Relaxed structures: Fm-3m TaC(100) on Pm-3m ZrIr3(100)

8 cells of TaC(100) on 5 of ZrIr3(100), with [010] along [012]; the film is strained by −1.1% and −1.1% in the plane and +0.5% along its normal. The learned potential PET-MAD placed the film on the substrate, for up to three pairs of terminations. DFT then relaxed up to 6 Å on each side of the interface, with the rest of the substrate held and the rest of the film rigid, and the same atoms of each slab alone.

The interface (48 C, 45 Ir, 48 Ta and 15 Zr atoms), relaxed in r2SCAN+rVV10:
156
Lattice="3.9427 7.8855 0 -7.8855 3.9427 0 0 0 38.4" pbc="T T F"
Ir -1.968 1.968 7.622
Zr -7.881 3.942 7.571
Zr -3.939 3.942 7.571
Zr 0.004 3.942 7.571
Ir -5.911 5.911 7.622
Ir -1.968 5.911 7.622
Ir 1.975 5.911 7.622
Zr -3.939 7.885 7.571
Zr 0.004 7.885 7.571
Ir -1.968 9.854 7.622
Ir -3.939 1.969 9.514
Ir 0.003 1.969 9.514
Ir -5.912 3.942 9.514
Ir -1.969 3.942 9.514
Ir -3.939 5.912 9.514
Ir 0.003 5.912 9.514
Ir -5.912 7.885 9.514
Ir -1.969 7.885 9.514
Ir 1.973 7.885 9.514
Ir -3.939 9.854 9.514
Zr -0.002 0.001 11.531
Ir -1.972 1.971 11.488
Zr -3.945 3.943 11.531
Zr -0.002 3.943 11.531
Ir -5.915 5.913 11.488
Ir -1.972 5.913 11.488
Ir 1.971 5.913 11.488
Zr -3.945 7.886 11.531
Zr -0.002 7.886 11.531
Ir -1.972 9.856 11.488
Ir -0.009 1.98 13.471
Ir -5.912 3.943 13.462
Ir 1.962 3.934 13.471
Ir -1.964 3.951 13.472
Ir -3.943 5.914 13.489
Ir 0.007 5.905 13.472
Ir -1.975 7.884 13.463
Ir 1.97 7.885 13.489
Ir -3.944 9.86 13.463
Ir 0 9.854 13.462
Zr -7.832 3.943 15.395
Zr -3.944 3.888 15.395
Zr -3.944 7.939 15.395
Zr -0.055 7.886 15.395
Ir -1.983 2.022 15.473
Zr -0.001 3.942 15.466
Ir -5.966 5.904 15.472
Ir -1.921 5.925 15.473
Ir 1.981 5.863 15.472
Ir -1.972 9.857 15.504
Ir -3.944 5.914 17.139
Ir 1.97 7.884 17.139
Ir -0.08 1.964 17.487
Ir -5.752 3.936 17.514
Ir -1.981 4.02 17.485
Ir 0.077 5.923 17.486
Ir -5.907 7.807 17.488
Ir -2.135 7.893 17.515
Ir -0.007 9.695 17.516
Ir -3.935 10.021 17.514
Ta -0.001 3.948 19.5
C -0.964 1.962 19.595
C -4.948 3.961 19.581
C -1.987 4.913 19.595
C 0.964 5.936 19.595
C -5.899 6.928 19.596
C -2.938 7.879 19.581
C 0.012 8.896 19.582
Ta -1.972 9.862 19.59
C -3.955 10.829 19.58
Ta -2.955 2.959 19.697
Ta -6.893 4.939 19.697
Ta -3.941 5.922 19.659
Ta -0.99 6.901 19.697
Ta 1.972 7.893 19.659
Ta -4.935 8.884 19.697
C 0 3.949 21.806
C -1.971 9.863 21.829
Ta -0.982 1.99 21.881
C -2.958 2.964 21.86
Ta -4.925 3.947 21.885
C -6.9 4.935 21.86
Ta -1.96 4.931 21.883
C -3.943 5.921 21.859
Ta 0.982 5.909 21.883
Ta -5.926 6.91 21.881
C -0.985 6.907 21.86
Ta -2.96 7.894 21.884
C 1.971 7.892 21.859
C -4.928 8.877 21.86
Ta -0.002 8.874 21.884
Ta -3.941 10.852 21.885
C -0.984 1.979 24.123
Ta -2.96 2.963 24.083
C -4.929 3.95 24.125
Ta -0.001 3.949 24.092
Ta -6.899 4.932 24.083
C -1.971 4.933 24.124
Ta -3.942 5.921 24.08
C 0.984 5.92 24.124
C -5.915 6.908 24.124
Ta -0.987 6.908 24.083
C -2.956 7.891 24.125
Ta 1.972 7.892 24.08
Ta -4.927 8.879 24.083
C 0 8.879 24.125
Ta -1.972 9.863 24.09
C -3.943 10.848 24.125
Ta -0.986 1.978 26.37
C -2.957 2.963 26.37
Ta -4.928 3.949 26.37
C 0 3.949 26.37
C -6.9 4.935 26.37
Ta -1.971 4.935 26.37
C -3.943 5.921 26.37
Ta 0.986 5.921 26.37
Ta -5.914 6.906 26.37
C -0.986 6.906 26.37
Ta -2.957 7.892 26.37
C 1.971 7.892 26.37
C -4.929 8.878 26.37
Ta 0 8.878 26.37
C -1.971 9.863 26.37
Ta -3.943 10.849 26.37
Ta -2.958 2.965 28.548
Ta -0.001 3.95 28.548
Ta -6.9 4.936 28.548
Ta -3.943 5.921 28.548
Ta -0.986 6.907 28.548
Ta 1.971 7.893 28.548
Ta -4.929 8.879 28.548
Ta -1.972 9.864 28.548
C -0.986 1.98 28.625
C -4.929 3.951 28.625
C -1.972 4.937 28.625
C 0.985 5.922 28.625
C -5.915 6.908 28.625
C -2.958 7.894 28.625
C -0.001 8.879 28.625
C -3.943 10.851 28.625
Ta -0.982 1.983 30.689
Ta -4.924 3.955 30.689
Ta -1.967 4.94 30.689
Ta 0.99 5.926 30.689
Ta -5.91 6.912 30.689
Ta -2.953 7.897 30.689
Ta 0.004 8.883 30.689
Ta -3.939 10.854 30.689
C -2.953 2.967 30.922
C 0.004 3.953 30.922
C -6.896 4.938 30.922
C -3.939 5.924 30.922
C -0.982 6.91 30.922
C 1.975 7.895 30.922
C -4.924 8.881 30.922
C -1.967 9.867 30.922

The strained slab of Fm-3m TaC(100) alone (48 C and 48 Ta atoms), relaxed in r2SCAN+rVV10:
96
Lattice="3.9427 7.8855 0 -7.8855 3.9427 0 0 0 25.6" pbc="T T F"
C -0.979 1.976 7.15
C -4.93 3.952 7.15
C -1.967 4.94 7.15
C 0.984 5.923 7.149
C -5.914 6.903 7.15
C -2.95 7.89 7.15
C 0 8.874 7.15
C -3.938 10.854 7.15
Ta -2.955 2.964 7.312
Ta 0.002 3.95 7.338
Ta -3.94 5.921 7.338
Ta 1.974 7.892 7.338
Ta -4.926 8.878 7.312
Ta -1.969 9.864 7.338
Ta -6.897 4.936 7.357
Ta -0.983 6.907 7.356
C -2.954 2.965 9.396
C 0.002 3.95 9.41
C -6.898 4.936 9.415
C -3.94 5.921 9.411
C -0.983 6.907 9.415
C 1.974 7.892 9.411
C -4.926 8.879 9.396
C -1.969 9.864 9.41
Ta -1.046 2.009 9.472
Ta -4.863 3.92 9.473
Ta -2.001 4.874 9.472
Ta 1.051 5.891 9.472
Ta -5.879 6.969 9.471
Ta -3.017 7.922 9.471
Ta 0.035 8.94 9.472
Ta -3.972 10.788 9.472
Ta -2.955 2.962 11.622
Ta 0.005 3.949 11.618
Ta -6.899 4.937 11.613
Ta -3.938 5.925 11.616
Ta -0.984 6.908 11.613
Ta 1.974 7.896 11.616
Ta -4.926 8.876 11.622
Ta -1.967 9.864 11.617
C -0.972 1.974 11.687
C -4.937 3.957 11.686
C -1.962 4.947 11.687
C 0.978 5.927 11.686
C -5.917 6.895 11.687
C -2.942 7.888 11.687
C -0.003 8.867 11.687
C -3.934 10.861 11.686
Ta -0.983 1.979 13.915
C -2.955 2.965 13.915
Ta -4.926 3.951 13.915
C 0.002 3.951 13.915
C -6.897 4.936 13.915
Ta -1.969 4.936 13.915
C -3.94 5.922 13.915
Ta 0.988 5.922 13.915
Ta -5.912 6.908 13.915
C -0.983 6.908 13.915
Ta -2.955 7.893 13.915
C 1.974 7.893 13.915
C -4.926 8.879 13.915
Ta 0.002 8.879 13.915
C -1.969 9.865 13.915
Ta -3.94 10.85 13.915
Ta -2.955 2.966 16.092
Ta 0.002 3.952 16.092
Ta -6.898 4.937 16.092
Ta -3.941 5.923 16.092
Ta -0.984 6.909 16.092
Ta 1.973 7.894 16.092
Ta -4.927 8.88 16.092
Ta -1.97 9.866 16.092
C -0.984 1.981 16.17
C -4.927 3.952 16.17
C -1.97 4.938 16.17
C 0.987 5.924 16.17
C -5.912 6.909 16.17
C -2.955 7.895 16.17
C 0.002 8.881 16.17
C -3.941 10.852 16.17
Ta -0.979 1.985 18.234
Ta -4.922 3.956 18.234
Ta -1.965 4.942 18.234
Ta 0.992 5.927 18.234
Ta -5.908 6.913 18.234
Ta -2.95 7.899 18.234
Ta 0.006 8.884 18.234
Ta -3.936 10.856 18.234
C -2.95 2.968 18.467
C 0.006 3.954 18.467
C -6.893 4.94 18.467
C -3.936 5.925 18.467
C -0.979 6.911 18.467
C 1.978 7.897 18.467
C -4.922 8.883 18.467
C -1.965 9.868 18.467

The interface (48 C, 45 Ir, 48 Ta and 15 Zr atoms), relaxed in r2SCAN+rVV10:
156
Lattice="3.9427 7.8855 0 -7.8855 3.9427 0 0 0 38.4" pbc="T T F"
Ir -3.94 1.973 7.529
Ir 0.003 1.973 7.529
Ir -5.91 3.937 7.529
Ir -1.967 3.937 7.529
Ir -3.939 5.916 7.529
Ir 0.003 5.916 7.529
Ir -5.91 7.88 7.529
Ir -1.967 7.88 7.529
Ir 1.976 7.88 7.529
Ir -3.94 9.859 7.529
Ir -1.97 1.97 9.371
Zr -7.883 3.945 9.411
Zr -3.94 3.945 9.411
Zr 0.003 3.945 9.411
Ir -5.913 5.913 9.371
Ir -1.97 5.913 9.371
Ir 1.973 5.913 9.371
Zr -3.94 7.887 9.411
Zr 0.003 7.887 9.411
Ir -1.97 9.856 9.371
Ir -3.941 1.971 11.371
Ir 0.002 1.971 11.371
Ir -5.913 3.941 11.372
Ir -1.97 3.941 11.372
Ir -3.941 5.914 11.371
Ir 0.002 5.914 11.371
Ir -5.913 7.884 11.372
Ir -1.97 7.884 11.372
Ir 1.973 7.884 11.372
Ir -3.941 9.856 11.371
Ir -1.985 1.964 13.324
Zr -3.937 3.938 13.324
Zr -0.011 3.938 13.307
Ir -5.911 5.914 13.342
Ir -1.965 5.913 13.32
Ir 1.974 5.928 13.32
Zr -3.935 7.898 13.322
Zr 0.002 7.888 13.348
Ir -1.961 9.845 13.321
Zr -3.939 11.823 13.315
Ir -0.075 1.965 15.319
Ir -5.895 3.869 15.335
Ir -1.988 3.928 15.339
Ir 1.961 4.038 15.307
Ir -3.854 5.924 15.329
Ir -0.014 5.872 15.322
Ir -1.991 7.897 15.348
Ir -3.908 9.885 15.339
Ir -3.961 1.98 15.364
Ir 2.012 7.891 15.359
Ir -5.904 5.95 16.915
Zr 0.016 7.749 17.105
Zr -3.931 4.016 17.249
Zr -4.05 7.928 17.212
Zr -0.022 3.853 17.255
Zr -7.777 3.983 17.279
Ir 2.005 5.951 17.335
Ir -2.038 1.964 17.363
Ir -1.967 5.917 17.385
Ir -1.946 9.763 17.497
Ta -5.916 6.201 19.35
C -2.99 2.329 19.417
C -0.976 6.292 19.392
C 1.951 7.235 19.381
C 0.02 3.329 19.648
C -4.88 8.141 19.637
C -1.979 9.188 19.564
Ta -1.992 4.234 19.74
C -6.979 4.263 19.678
C -3.985 5.189 19.682
Ta 0.976 5.277 19.736
Ta -3.982 10.126 19.74
Ta -0.979 1.345 19.777
Ta -5.032 3.313 19.85
Ta -2.933 7.15 19.79
Ta 0.009 8.311 19.887
C -1.012 1.314 21.929
Ta -2.968 2.317 21.942
Ta 0.013 3.281 21.921
C -1.981 4.269 21.901
Ta -3.978 5.243 21.944
C 0.983 5.25 21.907
C -5.933 6.224 21.889
Ta -0.988 6.221 21.938
C -2.97 7.202 21.926
Ta 1.964 7.214 21.924
Ta -4.951 8.165 21.907
C -0.014 8.213 21.949
Ta -2.02 9.178 21.928
C -3.971 10.161 21.899
C -4.958 3.269 21.955
Ta -6.931 4.282 21.951
Ta -0.974 1.308 24.139
Ta -4.972 3.286 24.139
Ta -1.98 4.257 24.124
Ta 0.957 5.232 24.132
Ta -2.968 7.204 24.137
Ta -0.019 8.206 24.111
Ta -3.962 10.165 24.125
C -2.974 2.29 24.161
C -0.012 3.273 24.185
C -6.922 4.26 24.194
C -3.964 5.244 24.187
Ta -5.935 6.234 24.178
C -1.002 6.228 24.162
C 1.954 7.214 24.154
C -4.947 8.194 24.178
C -1.995 9.188 24.165
C -1.004 1.301 26.416
Ta -2.975 2.287 26.416
C -4.947 3.273 26.416
Ta -0.018 3.272 26.416
Ta -6.918 4.258 26.416
C -1.99 4.258 26.416
Ta -3.961 5.244 26.416
C 0.968 5.244 26.416
C -5.932 6.23 26.416
Ta -1.004 6.229 26.416
C -2.975 7.215 26.416
Ta 1.953 7.215 26.416
Ta -4.947 8.201 26.416
C -0.018 8.201 26.416
Ta -1.99 9.187 26.416
C -3.961 10.172 26.416
Ta -1.005 1.302 28.593
Ta -4.947 3.273 28.593
Ta -1.99 4.259 28.593
Ta 0.967 5.245 28.593
Ta -5.933 6.231 28.593
Ta -2.976 7.216 28.593
Ta -0.019 8.202 28.593
Ta -3.962 10.173 28.593
C -2.976 2.288 28.671
C -0.019 3.274 28.671
C -6.919 4.26 28.671
C -3.962 5.246 28.671
C -1.005 6.231 28.671
C 1.953 7.217 28.671
C -4.947 8.203 28.671
C -1.99 9.188 28.671
Ta -2.971 2.292 30.735
Ta -0.014 3.278 30.735
Ta -6.914 4.263 30.735
Ta -3.957 5.249 30.735
Ta -1 6.235 30.735
Ta 1.957 7.221 30.735
Ta -4.943 8.206 30.735
Ta -1.986 9.192 30.735
C -1 1.304 30.968
C -4.943 3.276 30.968
C -1.985 4.262 30.968
C 0.971 5.247 30.968
C -5.928 6.233 30.968
C -2.971 7.219 30.968
C -0.014 8.204 30.968
C -3.957 10.176 30.968
